Relaxed point defects in LiCu3SiS4 (Pnma)

Each is one defect in a periodic cell, named by the atoms that it adds and removes. Nearby atoms may have rearranged, and its site needn't be the most stable one. Unless it was free, the lattice is the bulk crystal's, which may come from another functional.

P in place of one S atom (Cu24Li8PS31Si8, atomic moments summing to 0.8 μB), loosely relaxed in r2SCAN+rVV10:
72
Lattice="0 7.2605 -6.1081 0 7.2605 6.1081 13.1644 0 0" pbc="T T T"
Cu 2.356 7.379 -5.222
S 11.001 7.187 -4.738
S 7.492 5.446 -4.57
S 4.436 7.2 -4.422
S 1.153 9.111 -4.373
Si 11.988 5.431 -3.972
Cu 8.917 7.344 -3.967
Cu 11.943 9.072 -3.868
Li 6.599 7.273 -3.053
Li 6.564 10.918 -3.026
Cu 4.222 3.75 -2.152
Cu 1.132 5.481 -2.248
Si 1.184 9.058 -2.218
Cu 4.268 7.213 -2.103
Cu 4.21 10.999 -2.147
S 11.938 5.427 -1.835
S 8.722 3.554 -1.672
S 8.741 7.333 -1.67
S 8.73 10.831 -1.669
S 5.658 1.832 -1.526
P 2.16 7.263 -1.453
S 5.683 9.099 -1.532
S 12.239 9.082 -1.546
S 2.119 3.573 -1.414
S 2.105 10.862 -1.431
S 5.425 5.447 -1.244
S 5.396 12.707 -1.239
Si 7.733 1.813 -0.887
Cu 10.828 3.674 -0.928
Cu 10.875 7.231 -0.945
Si 7.754 9.081 -0.889
Cu 10.845 10.926 -0.945
Cu 7.81 5.446 -0.804
Cu 7.78 12.709 -0.809
Li 0 0.058 0.05
Li 13.152 3.606 0.023
Li 0.072 7.22 -0.016
Li 0.006 10.877 -0.022
Cu 2.513 7.577 0.697
Cu 5.364 1.823 0.826
Cu 5.377 9.083 0.818
Cu 2.349 10.779 0.845
Cu 2.321 3.605 0.883
Si 5.423 5.451 0.897
Si 5.416 12.708 0.899
S 7.748 1.815 1.25
S 7.762 9.081 1.247
S 10.982 3.681 1.368
S 10.999 7.183 1.363
S 11.009 10.937 1.361
S 7.497 5.446 1.54
S 0.867 5.459 1.51
S 0.885 12.698 1.485
S 4.419 3.713 1.662
S 4.464 7.204 1.71
S 4.422 10.964 1.668
S 1.188 9.064 1.788
Cu 8.89 3.559 2.14
Si 11.98 5.429 2.143
Cu 8.916 7.342 2.139
Cu 8.919 10.814 2.14
Cu 11.969 9.056 2.214
Li 6.588 7.275 3.062
Li 6.574 10.885 3.053
Cu 1.151 5.474 3.851
Si 1.173 9.069 3.931
Cu 4.259 7.205 4
S 11.944 5.441 4.282
S 8.721 7.329 4.437
S 12.251 9.062 4.56
S 2.143 7.317 4.709
Cu 10.833 7.188 5.185
